Relaxed surfaces of HgHf2 (I4/mmm)

Miller indices refer to the conventional cell with roughly a = 3.3 Å, c = 11.5 Å. A slab's termination, or an adsorbate's site, needn't be the most stable one. Unless it was free, the lattice is the bulk crystal's, which may come from another functional.

A (001) slab with Hg beyond the crystal's formula (4 Hf and 3 Hg atoms), relaxed in r2SCAN:
7
Lattice="3.3428 0 0 0 3.3428 0 0 0 26.5486" pbc="T T F"
Hg 0 0 7.532
Hf 1.671 1.671 9.399
Hf 0 0 11.374
Hg 1.671 1.671 13.274
Hf 0 0 15.175
Hf 1.671 1.671 17.149
Hg 0 0 19.016

A (001) slab with Hg2 beyond the crystal's formula (4 Hf and 4 Hg atoms), relaxed in r2SCAN:
8
Lattice="3.3428 0 0 0 3.3428 0 0 0 28.5056" pbc="T T F"
Hg 0 0 7.644
Hf 1.671 1.671 9.455
Hg 0 0 11.348
Hf 1.671 1.671 13.269
Hf 0 0 15.236
Hg 1.671 1.671 17.158
Hf 0 0 19.051
Hg 1.671 1.671 20.862

A (001) slab (8 Hf and 4 Hg atoms), relaxed in r2SCAN:
12
Lattice="4.7275 0 0 0 4.7275 0 0 0 26.5486" pbc="T T F"
Hg 0 0 7.513
Hf 2.364 0 9.415
Hf 0 2.364 9.415
Hf 2.364 2.364 11.341
Hf 0 0 11.373
Hg 2.364 0 13.274
Hg 0 2.364 13.274
Hf 0 0 15.176
Hf 2.364 2.364 15.208
Hf 2.364 0 17.134
Hf 0 2.364 17.134
Hg 0 0 19.036
